Relaxed structures from a DFT study of interstitial H next to interstitial H in GaAs (F-43m)

They can include metastable forms and reference structures, such as a clean host or a free molecule. Learned potentials proposed many of the starting structures, and made any amorphous part.

A periodic cell (As128Ga128H2), relaxed in HSE06:
258
Lattice="-11.367 11.367 11.367 11.367 -11.367 11.367 11.367 11.367 -11.367" pbc="T T T"
Ga 11.363 11.365 -11.364
Ga 11.367 8.525 -8.524
Ga 8.526 11.37 -8.527
As 12.787 7.104 -7.104
As 9.946 9.948 -7.105
As 7.104 12.789 -7.105
Ga 11.367 5.683 -5.684
Ga 8.527 8.526 -5.685
Ga 14.208 8.522 -5.681
Ga 5.683 11.369 -5.684
Ga 11.366 11.365 -5.681
Ga 8.522 14.209 -5.681
Ga 5.679 17.05 -5.68
As 12.787 4.263 -4.263
As 4.283 7.124 -4.284
As 9.947 7.105 -4.264
As 15.629 7.103 -4.262
As 7.109 9.951 -4.265
As 4.262 12.788 -4.262
As 7.102 15.63 -4.261
Ga 2.875 5.701 -2.875
Ga 5.693 2.842 -2.841
Ga 11.366 2.843 -2.841
Ga 8.527 5.685 -2.843
Ga 14.208 5.683 -2.841
Ga 5.692 8.533 -2.841
Ga 11.367 8.525 -2.841
Ga 2.841 11.366 -2.842
Ga 8.527 11.37 -2.841
Ga 5.682 14.208 -2.841
Ga 2.84 17.051 -2.841
As 12.787 1.422 -1.421
H 1.419 3.886 -1.419
As 4.284 4.263 -1.421
As 9.945 4.263 -1.421
As 15.629 4.263 -1.421
H 1.421 4.638 -1.42
As 1.42 7.116 -1.421
As 7.109 7.108 -1.421
As 12.787 7.103 -1.421
As 4.264 9.947 -1.421
As 9.947 9.947 -1.421
As 1.42 12.786 -1.421
As 7.104 12.788 -1.421
As 4.261 15.63 -1.421
As 1.42 18.473 -1.421
Ga 11.367 0.001 -0.001
Ga 17.047 -0.002 0
Ga 2.875 2.824 0.034
Ga 8.527 2.841 0.001
Ga 14.208 2.843 0
Ga 19.882 2.842 0
Ga -0.034 5.701 0.033
Ga 5.693 5.683 0
Ga 11.366 5.683 0
Ga 2.844 8.527 0.003
Ga 8.527 8.527 0
Ga -0.001 11.366 0
Ga 5.684 11.367 0
Ga 2.84 14.208 -0.001
Ga 0 17.051 -0.001
As 1.42 -1.421 1.423
As 12.788 -1.42 1.419
As 18.472 -1.419 1.42
As -1.422 1.426 1.421
As 4.283 1.401 1.442
As 9.947 1.42 1.422
As 15.629 1.422 1.42
As 1.42 4.262 1.443
As 7.108 4.262 1.424
As 12.787 4.263 1.421
As 18.466 4.263 1.424
As -1.443 7.124 1.442
As 4.262 7.099 1.421
As 9.946 7.103 1.42
As 1.42 9.947 1.423
As 7.103 9.945 1.42
As -1.421 12.788 1.421
As 4.26 12.787 1.419
As 9.944 12.787 1.419
As 1.42 15.63 1.42
As 7.102 15.629 1.419
As -1.42 18.472 1.419
Ga 5.683 -2.843 2.842
Ga 11.366 -2.84 2.839
Ga 17.051 -2.841 2.839
Ga 8.527 -0.001 2.843
Ga 14.208 0.003 2.839
Ga 11.367 2.842 2.842
Ga 17.047 2.842 2.844
Ga 8.527 5.683 2.844
Ga 14.207 5.683 2.842
Ga 5.681 8.522 2.84
Ga 11.367 8.523 2.839
Ga -2.843 11.369 2.842
Ga 2.841 11.367 2.843
Ga 8.523 11.366 2.84
Ga 0 14.208 2.84
Ga 5.679 14.209 2.838
Ga -2.839 17.05 2.838
Ga 2.84 17.051 2.84
Ga 2.84 -0.008 2.851
Ga 0 2.842 2.852
Ga 5.693 2.843 2.851
Ga -2.852 5.682 2.851
Ga 2.841 5.683 2.852
Ga 0 8.533 2.851
As 7.104 -4.264 4.263
As 12.788 -4.259 4.258
As 4.264 -1.426 4.268
As 9.946 -1.422 4.264
As 15.631 -1.416 4.257
As 1.421 1.418 4.268
As 7.11 1.419 4.268
As 12.787 1.421 4.262
As -1.425 4.263 4.267
As 4.265 4.262 4.267
As 9.947 4.262 4.265
As 15.627 4.263 4.265
As -4.269 7.106 4.268
As 1.42 7.107 4.267
As 7.103 7.103 4.262
As 12.787 7.104 4.263
As 4.261 9.945 4.262
As 9.944 9.941 4.258
As -1.423 9.951 4.268
As -4.263 12.789 4.263
As 1.42 12.788 4.263
As 7.098 12.786 4.257
As -1.42 15.63 4.261
As 4.26 15.629 4.261
As -4.257 18.473 4.257
Ga 8.526 -2.845 5.685
Ga 14.207 -2.834 5.674
Ga 5.684 -0.001 5.686
Ga 11.367 0 5.683
Ga 2.842 2.841 5.685
Ga 8.528 2.842 5.687
Ga 14.207 2.842 5.685
Ga -0.002 5.685 5.685
Ga 5.685 5.683 5.686
Ga 11.367 5.684 5.685
Ga -2.844 8.526 5.686
Ga 2.841 8.527 5.686
Ga 8.524 8.524 5.683
Ga -5.686 11.37 5.685
Ga 0 11.37 5.686
Ga 5.681 11.366 5.682
Ga 11.367 11.359 5.674
Ga -2.84 14.209 5.681
Ga 2.84 14.209 5.683
Ga 8.515 14.21 5.674
Ga -5.674 17.049 5.674
Ga 5.68 17.05 5.681
As 9.945 -4.268 7.104
As 1.421 -1.422 7.106
As 7.105 -1.422 7.105
As 12.787 -1.42 7.103
As -1.42 1.422 7.104
As 4.263 1.42 7.106
As 9.947 1.42 7.106
As 1.42 4.263 7.104
As 7.106 4.262 7.106
As 12.787 4.263 7.106
As -7.107 7.105 7.106
As -1.423 7.105 7.106
As 4.261 7.103 7.104
As 9.946 7.105 7.105
As -4.264 9.948 7.105
As 1.42 9.947 7.106
As 7.099 9.941 7.102
As -7.105 12.793 7.104
As -1.421 12.789 7.105
As 4.26 12.787 7.103
As 9.924 12.768 7.083
As -4.259 15.63 7.101
As 7.099 15.629 7.101
Ga 8.514 -5.683 8.526
Ga 5.68 -2.84 8.525
Ga 11.363 -2.84 8.522
Ga 2.84 0.001 8.526
Ga 8.524 0 8.525
Ga 0 2.843 8.525
Ga 5.683 2.842 8.526
Ga 11.367 2.841 8.526
Ga -2.843 5.683 8.526
Ga 2.841 5.683 8.525
Ga 8.526 5.684 8.526
Ga -5.683 8.525 8.526
Ga 0 8.525 8.526
Ga 5.68 8.522 8.525
Ga 11.366 8.526 8.525
Ga -8.523 11.365 8.522
Ga -2.84 11.365 8.525
Ga 2.84 11.368 8.526
Ga 8.515 11.359 8.526
Ga 5.681 14.208 8.524
As 9.923 -7.104 9.946
As 7.099 -4.259 9.947
As 4.26 -1.42 9.946
As 9.944 -1.42 9.946
As 1.42 1.422 9.946
As 7.104 1.421 9.946
As -1.422 4.263 9.946
As 4.262 4.263 9.946
As 9.947 4.263 9.946
As -4.263 7.104 9.946
As 1.42 7.103 9.946
As 7.104 7.104 9.946
As -7.103 9.946 9.946
As -1.42 9.945 9.946
As 4.26 9.945 9.946
As 9.944 9.946 9.946
As -9.947 12.776 9.946
As -4.258 12.785 9.947
As 7.099 12.785 9.946
Ga 5.681 -5.682 11.368
Ga 2.84 -2.842 11.366
Ga 8.515 -2.834 11.366
Ga 0 0.001 11.366
Ga 5.68 0.003 11.367
Ga -2.843 2.842 11.366
Ga 2.841 2.843 11.367
Ga 8.526 2.842 11.366
Ga -5.685 5.684 11.366
Ga 0 5.683 11.367
Ga 5.683 5.683 11.366
Ga -8.526 8.526 11.367
Ga -2.84 8.522 11.367
Ga 2.84 8.525 11.366
Ga 8.524 8.525 11.367
Ga -5.675 11.359 11.366
As 4.26 -4.262 12.789
As 1.42 -1.422 12.786
As 7.099 -1.416 12.79
As 4.261 1.422 12.788
As 1.42 4.263 12.788
As 7.106 4.263 12.786
As -7.105 7.105 12.788
As -1.42 7.103 12.788
As 4.263 7.105 12.786
As -4.258 9.941 12.79
Ga 5.681 -2.841 14.21
Ga 2.841 -0.002 14.206
Ga -0.002 2.841 14.207
Ga 5.685 2.842 14.206
Ga -2.845 5.683 14.206
Ga 2.842 5.685 14.207
As 4.261 -1.419 15.63
As 1.42 1.418 15.625
As -1.425 4.262 15.625
As 4.265 4.263 15.625
Ga 2.841 -2.842 17.05
Ga 2.841 2.842 17.04
Ga 0 5.683 17.04
As 1.42 4.263 18.449
As 1.42 -1.421 18.47
Ga -0.034 2.824 19.859

A periodic cell (As128Ga128H2), relaxed in DD-r2SCAN (8.6% exact exchange):
258
Lattice="-11.3152 11.3152 11.3152 11.3152 -11.3152 11.3152 11.3152 11.3152 -11.3152" pbc="T T T"
Ga 11.311 11.312 -11.311
Ga 11.315 8.486 -8.485
Ga 8.487 11.318 -8.488
As 12.729 7.072 -7.071
As 9.901 9.902 -7.073
As 7.072 12.731 -7.072
Ga 11.315 5.657 -5.658
Ga 8.488 8.487 -5.659
Ga 14.143 8.484 -5.654
Ga 5.658 11.317 -5.658
Ga 11.315 11.313 -5.655
Ga 8.483 14.144 -5.655
Ga 5.653 16.973 -5.653
As 4.264 7.092 -4.264
As 12.729 4.243 -4.243
As 9.902 7.073 -4.244
As 7.077 9.906 -4.245
As 4.242 12.729 -4.243
As 7.069 15.559 -4.241
Ga 2.862 5.675 -2.862
Ga 5.668 2.829 -2.828
Ga 11.315 2.83 -2.828
Ga 16.97 2.828 -2.83
Ga 8.488 5.659 -2.83
Ga 14.143 5.657 -2.828
Ga 5.666 8.494 -2.828
Ga 11.315 8.486 -2.828
Ga 2.829 11.314 -2.829
Ga 8.489 11.318 -2.828
Ga 5.656 14.144 -2.827
Ga 2.827 16.973 -2.827
As 12.729 1.416 -1.414
H 1.413 3.871 -1.414
As 4.267 4.243 -1.414
As 9.9 4.243 -1.414
As 15.558 4.243 -1.414
H 1.414 4.616 -1.414
As 1.414 7.086 -1.414
As 7.077 7.075 -1.415
As 12.729 7.071 -1.414
As 4.245 9.901 -1.414
As 9.902 9.902 -1.414
As 1.414 12.728 -1.414
As 7.072 12.73 -1.414
As 4.241 15.558 -1.414
As 1.414 18.389 -1.414
Ga 11.315 0.001 0
Ga 16.969 -0.002 0
Ga 2.862 2.811 0.034
Ga 8.488 2.828 0.002
Ga 14.143 2.83 0
Ga 19.79 2.829 0
Ga -0.034 5.675 0.034
Ga 5.668 5.658 0
Ga 11.315 5.657 0
Ga 2.831 8.489 0.004
Ga 8.489 8.489 0
Ga -0.001 11.314 0.001
Ga 5.658 11.315 0
Ga 2.827 14.143 -0.001
Ga 0 16.973 -0.001
As 1.414 -1.415 1.417
As 12.729 -1.413 1.413
As 18.387 -1.413 1.414
As -1.415 1.42 1.415
As 4.264 1.395 1.436
As 9.902 1.414 1.416
As 15.558 1.416 1.414
As 1.414 4.243 1.439
As 7.076 4.242 1.418
As 12.729 4.243 1.415
As 18.382 4.244 1.418
As -1.436 7.092 1.436
As 4.243 7.067 1.415
As 9.9 7.07 1.414
As 1.414 9.901 1.417
As 7.07 9.899 1.414
As -1.415 12.729 1.415
As 4.241 12.728 1.413
As 9.899 12.729 1.413
As 1.414 15.558 1.413
As 7.069 15.558 1.413
As -1.413 18.388 1.413
Ga 5.658 -2.83 2.83
Ga 11.315 -2.827 2.826
Ga 16.973 -2.828 2.827
Ga 2.828 -0.008 2.838
Ga 8.488 -0.001 2.83
Ga 14.143 0.003 2.826
Ga -0.001 2.829 2.84
Ga 5.667 2.83 2.839
Ga 11.315 2.829 2.83
Ga 16.969 2.829 2.832
Ga -2.839 5.657 2.839
Ga 2.828 5.658 2.84
Ga 8.489 5.657 2.832
Ga 14.143 5.657 2.83
Ga 0 8.494 2.838
Ga 5.655 8.483 2.827
Ga 11.315 8.484 2.826
Ga -2.83 11.317 2.83
Ga 2.828 11.315 2.83
Ga 8.484 11.314 2.827
Ga 0 14.144 2.828
Ga 5.653 14.144 2.825
Ga -2.826 16.973 2.825
Ga 2.827 16.973 2.828
As 7.072 -4.244 4.244
As 12.73 -4.24 4.238
As 4.244 -1.419 4.249
As 9.901 -1.416 4.245
As 15.56 -1.41 4.238
As 1.414 1.411 4.249
As 7.077 1.413 4.25
As 12.729 1.415 4.243
As -1.419 4.244 4.248
As 4.246 4.242 4.248
As 9.902 4.243 4.246
As 15.556 4.243 4.246
As -4.25 7.074 4.25
As 1.413 7.075 4.249
As 7.071 7.071 4.243
As 12.729 7.072 4.243
As -1.417 9.906 4.249
As 4.242 9.899 4.243
As 9.898 9.896 4.238
As -4.244 12.731 4.244
As 1.414 12.73 4.244
As 7.065 12.728 4.238
As -1.413 15.559 4.241
As 4.241 15.558 4.241
As -4.238 18.389 4.238
Ga 14.143 -2.821 5.649
Ga 11.315 11.307 5.649
Ga 8.476 14.145 5.648
Ga -5.648 16.972 5.648
Ga 8.488 -2.832 5.66
Ga 5.658 -0.001 5.66
Ga 11.315 0 5.657
Ga 2.83 2.828 5.66
Ga 8.49 2.829 5.662
Ga 14.142 2.829 5.659
Ga -0.002 5.659 5.66
Ga 5.66 5.657 5.661
Ga 11.316 5.658 5.659
Ga -2.831 8.487 5.66
Ga 2.828 8.489 5.661
Ga 8.485 8.485 5.657
Ga -5.66 11.318 5.66
Ga 0 11.318 5.661
Ga 5.655 11.314 5.657
Ga -2.827 14.144 5.655
Ga 2.828 14.144 5.657
Ga 5.654 16.972 5.655
As 4.242 -4.245 7.073
As 9.9 -4.248 7.072
As 1.414 -1.416 7.074
As 7.072 -1.416 7.073
As 12.729 -1.414 7.07
As -1.414 1.416 7.072
As 4.244 1.414 7.074
As 9.902 1.413 7.074
As 1.414 4.243 7.072
As 7.073 4.243 7.074
As 12.729 4.243 7.074
As -7.075 7.073 7.074
As -1.416 7.073 7.074
As 4.242 7.07 7.072
As 9.9 7.072 7.073
As -4.245 9.902 7.073
As 1.413 9.902 7.074
As 7.066 9.896 7.07
As -7.072 12.735 7.072
As -1.415 12.731 7.073
As 4.241 12.729 7.071
As 9.879 12.71 7.051
As -4.239 15.559 7.069
As 7.066 15.558 7.069
Ga 8.475 -5.657 8.487
Ga 5.654 -2.827 8.487
Ga 11.311 -2.826 8.483
Ga 2.827 0.001 8.487
Ga 8.485 0 8.487
Ga 0 2.83 8.487
Ga 5.658 2.829 8.487
Ga 11.316 2.828 8.488
Ga -2.83 5.657 8.487
Ga 2.828 5.657 8.487
Ga 8.487 5.658 8.488
Ga -5.657 8.486 8.487
Ga 0 8.486 8.487
Ga 5.654 8.484 8.487
Ga 11.314 8.487 8.486
Ga -8.484 11.312 8.484
Ga -2.827 11.313 8.487
Ga 2.828 11.316 8.487
Ga 8.476 11.308 8.487
As 9.876 -7.072 9.901
As 7.066 -4.24 9.902
As 4.241 -1.413 9.901
As 9.898 -1.414 9.901
As 1.414 1.416 9.901
As 7.071 1.415 9.901
As -1.415 4.243 9.901
As 4.243 4.243 9.901
As 9.901 4.243 9.901
As -4.244 7.072 9.901
As 1.414 7.071 9.901
As 7.071 7.072 9.901
As -7.071 9.9 9.901
As -1.413 9.9 9.902
As 4.241 9.9 9.901
As 9.898 9.9 9.901
As -9.901 12.715 9.901
As -4.239 12.726 9.902
As 7.066 12.726 9.901
Ga 5.655 -5.656 11.317
Ga 2.828 -2.829 11.315
Ga 8.477 -2.821 11.315
Ga 0 0.001 11.315
Ga 5.654 0.003 11.315
Ga -2.83 2.829 11.315
Ga 2.828 2.83 11.315
Ga 8.487 2.829 11.314
Ga -5.659 5.658 11.315
Ga 0 5.657 11.315
Ga 5.658 5.657 11.315
Ga -8.487 8.487 11.316
Ga -2.826 8.484 11.315
Ga 2.827 8.486 11.315
Ga 8.485 8.486 11.315
Ga -5.649 11.307 11.315
As 4.241 -4.242 12.731
As 1.413 -1.416 12.728
As 7.066 -1.41 12.732
As 4.241 1.416 12.73
As 1.414 4.243 12.73
As 7.073 4.243 12.728
As -7.073 7.072 12.73
As -1.414 7.07 12.73
As 4.244 7.073 12.728
As -4.239 9.896 12.732
Ga 5.655 -2.828 14.146
Ga 2.828 -0.002 14.142
Ga -0.002 2.828 14.142
Ga 5.66 2.829 14.142
Ga -2.832 5.657 14.142
Ga 2.83 5.659 14.142
As 4.242 -1.413 15.56
As 1.413 1.411 15.554
As -1.419 4.242 15.554
As 4.246 4.244 15.554
Ga 2.828 -2.829 16.972
Ga 2.828 2.829 16.962
Ga 0 5.658 16.962
As 1.414 -1.415 18.386
As 1.414 4.243 18.363
Ga -0.034 2.811 19.768

A periodic cell (As128Ga128H2), relaxed in r2SCAN:
258
Lattice="-11.3358 11.3358 11.3358 11.3358 -11.3358 11.3358 11.3358 11.3358 -11.3358" pbc="T T T"
Ga 11.332 11.333 -11.332
Ga 11.336 8.502 -8.5
Ga 8.503 11.339 -8.503
As 12.752 7.085 -7.084
As 9.919 9.921 -7.086
As 7.085 12.754 -7.085
Ga 11.336 5.668 -5.668
Ga 8.504 8.503 -5.669
Ga 14.169 8.499 -5.665
Ga 5.668 11.338 -5.668
Ga 11.335 11.334 -5.665
Ga 8.499 14.17 -5.665
Ga 5.663 17.004 -5.664
As 12.752 4.251 -4.251
As 4.272 7.105 -4.272
As 9.92 7.086 -4.252
As 7.09 9.924 -4.253
As 4.25 12.753 -4.25
As 15.586 7.083 -4.25
As 7.082 15.587 -4.248
Ga 2.867 5.686 -2.867
Ga 5.679 2.834 -2.834
Ga 11.335 2.835 -2.833
Ga 8.503 5.669 -2.835
Ga 14.169 5.667 -2.833
Ga 5.677 8.51 -2.833
Ga 11.336 8.501 -2.833
Ga 2.834 11.335 -2.834
Ga 8.504 11.339 -2.833
Ga 5.666 14.17 -2.833
Ga 2.832 17.004 -2.833
As 12.752 1.418 -1.417
H 1.416 3.877 -1.416
As 4.275 4.251 -1.417
As 9.918 4.251 -1.417
As 15.586 4.251 -1.417
H 1.416 4.625 -1.417
As 1.416 7.1 -1.417
As 7.09 7.088 -1.417
As 12.752 7.084 -1.417
As 4.252 9.919 -1.417
As 9.92 9.92 -1.417
As 1.416 12.751 -1.417
As 7.084 12.753 -1.417
As 4.249 15.587 -1.417
As 1.416 18.422 -1.417
Ga 11.336 0.001 0
Ga 17 -0.002 0
Ga 2.867 2.816 0.034
Ga 8.503 2.833 0.002
Ga 14.169 2.835 0
Ga 19.826 2.834 0
Ga -0.034 5.686 0.034
Ga 5.679 5.668 0
Ga 11.335 5.667 0
Ga 2.837 8.505 0.004
Ga 8.504 8.504 0
Ga -0.001 11.335 0.001
Ga 5.668 11.336 0
Ga 2.832 14.169 -0.001
Ga 0 17.004 -0.001
As 1.417 -1.418 1.419
As 12.753 -1.416 1.416
As 18.421 -1.415 1.417
As -1.418 1.422 1.417
As 4.272 1.397 1.439
As 9.92 1.416 1.419
As 15.586 1.419 1.416
As 1.416 4.251 1.442
As 7.089 4.25 1.421
As 12.752 4.251 1.417
As 18.415 4.252 1.421
As -1.439 7.105 1.439
As 4.25 7.08 1.417
As 9.918 7.083 1.416
As 1.416 9.919 1.419
As 7.083 9.917 1.417
As 12.752 9.918 1.416
As -1.417 12.752 1.417
As 4.248 12.752 1.415
As 9.917 12.752 1.416
As 1.416 15.587 1.416
As 7.082 15.587 1.415
As -1.415 18.422 1.415
Ga 5.668 -2.836 2.835
Ga 11.335 -2.832 2.832
Ga 17.005 -2.833 2.832
Ga 2.833 -0.008 2.844
Ga 8.504 -0.001 2.836
Ga 14.169 0.003 2.831
Ga -0.001 2.834 2.845
Ga 5.677 2.835 2.844
Ga 11.336 2.834 2.835
Ga 17 2.834 2.837
Ga -2.845 5.667 2.844
Ga 2.833 5.668 2.845
Ga 8.504 5.667 2.837
Ga 14.168 5.668 2.835
Ga 0 8.51 2.844
Ga 5.665 8.499 2.832
Ga 11.336 8.499 2.831
Ga -2.835 11.337 2.835
Ga 2.833 11.336 2.835
Ga 8.5 11.335 2.832
Ga 0 14.169 2.833
Ga 5.663 14.17 2.83
Ga -2.83 17.004 2.83
Ga 2.832 17.004 2.833
As 12.753 -4.247 4.246
As 15.588 -1.412 4.246
As 9.916 9.914 4.246
As 7.078 12.751 4.245
As -1.415 15.587 4.249
As 4.248 15.587 4.249
As -4.245 18.423 4.245
As 7.085 -4.252 4.252
As 4.252 -1.422 4.257
As 9.919 -1.419 4.252
As 1.417 1.414 4.257
As 7.09 1.415 4.257
As 12.753 1.417 4.251
As -1.421 4.252 4.256
As 4.254 4.25 4.256
As 9.92 4.251 4.253
As 15.584 4.251 4.253
As -4.258 7.087 4.257
As 1.416 7.088 4.257
As 7.084 7.084 4.251
As 12.752 7.084 4.251
As -1.42 9.924 4.257
As 4.25 9.917 4.25
As -4.252 12.754 4.252
As 1.416 12.753 4.251
Ga 8.503 -2.837 5.67
Ga 14.169 -2.826 5.659
Ga 5.669 -0.001 5.671
Ga 11.336 0 5.667
Ga 2.835 2.833 5.67
Ga 8.505 2.834 5.672
Ga 14.168 2.834 5.67
Ga -0.002 5.669 5.67
Ga 5.67 5.667 5.671
Ga 11.336 5.668 5.67
Ga -2.836 8.503 5.671
Ga 2.833 8.504 5.671
Ga 8.5 8.5 5.667
Ga -5.67 11.339 5.67
Ga 0 11.339 5.671
Ga 5.665 11.335 5.667
Ga 11.336 11.328 5.659
Ga -2.832 14.17 5.666
Ga 2.833 14.17 5.668
Ga 8.491 14.171 5.658
Ga -5.658 17.003 5.658
Ga 5.664 17.003 5.666
As 9.918 -4.256 7.085
As 1.417 -1.418 7.087
As 7.085 -1.419 7.086
As 12.753 -1.416 7.083
As -1.416 1.419 7.085
As 4.251 1.416 7.087
As 9.92 1.416 7.087
As 1.416 4.251 7.085
As 7.086 4.251 7.087
As 12.752 4.251 7.087
As -7.088 7.086 7.087
As -1.419 7.086 7.087
As 4.249 7.083 7.085
As 9.918 7.085 7.085
As -4.253 9.92 7.086
As 1.416 9.92 7.087
As 7.079 9.914 7.083
As 9.896 12.733 7.063
As -7.085 12.758 7.085
As -1.417 12.754 7.086
As 4.249 12.752 7.084
As -4.246 15.588 7.081
As 7.079 15.586 7.081
Ga 8.49 -5.668 8.502
Ga 5.664 -2.832 8.502
Ga 11.332 -2.831 8.499
Ga 2.833 0.001 8.503
Ga 8.5 0 8.503
Ga 0 2.835 8.502
Ga 5.668 2.834 8.503
Ga 11.336 2.833 8.503
Ga -2.835 5.668 8.503
Ga 2.833 5.667 8.502
Ga 8.503 5.668 8.503
Ga -5.667 8.502 8.503
Ga 0 8.501 8.503
Ga 5.664 8.499 8.503
Ga 11.335 8.503 8.502
Ga -8.499 11.333 8.499
Ga -2.832 11.334 8.502
Ga 2.833 11.336 8.503
Ga 8.492 11.328 8.503
Ga 5.665 14.169 8.501
As 9.893 -7.085 9.919
As 7.079 -4.247 9.92
As 4.249 -1.416 9.92
As 9.916 -1.416 9.919
As 1.416 1.418 9.919
As 7.084 1.417 9.919
As -1.418 4.251 9.919
As 4.25 4.251 9.919
As 9.92 4.251 9.919
As -4.251 7.085 9.92
As 1.416 7.084 9.919
As 7.084 7.085 9.919
As -7.083 9.918 9.92
As -1.416 9.918 9.92
As 4.249 9.918 9.919
As 9.916 9.918 9.919
As -9.919 12.738 9.919
As -4.246 12.749 9.92
As 7.079 12.749 9.918
Ga 5.665 -5.667 11.338
Ga 2.833 -2.835 11.335
Ga 8.492 -2.826 11.336
Ga 0 0.001 11.336
Ga 5.664 0.003 11.336
Ga -2.835 2.834 11.335
Ga 2.833 2.835 11.336
Ga 8.503 2.834 11.335
Ga -5.67 5.668 11.335
Ga 0 5.667 11.336
Ga 5.668 5.668 11.336
Ga -8.502 8.503 11.337
Ga -2.832 8.499 11.336
Ga 2.833 8.501 11.336
Ga 8.5 8.502 11.336
Ga -5.659 11.328 11.336
As 4.249 -4.25 12.754
As 7.079 -1.412 12.755
As 4.249 1.418 12.753
As 1.416 4.251 12.753
As 7.087 4.251 12.751
As -7.086 7.085 12.753
As -1.416 7.083 12.753
As 4.252 7.086 12.752
As -4.246 9.914 12.755
Ga 5.665 -2.833 14.172
Ga 2.833 -0.002 14.167
Ga -0.002 2.833 14.168
Ga 5.67 2.834 14.167
Ga -2.837 5.667 14.167
Ga 2.835 5.669 14.168
As 4.25 -1.415 15.588
As 1.416 1.413 15.582
As -1.421 4.25 15.582
As 4.254 4.252 15.582
Ga 2.833 -2.834 17.003
Ga 2.833 2.834 16.993
Ga -0.001 5.668 16.993
As 1.416 -1.418 18.419
As 1.416 4.251 18.396
Ga -0.034 2.816 19.804
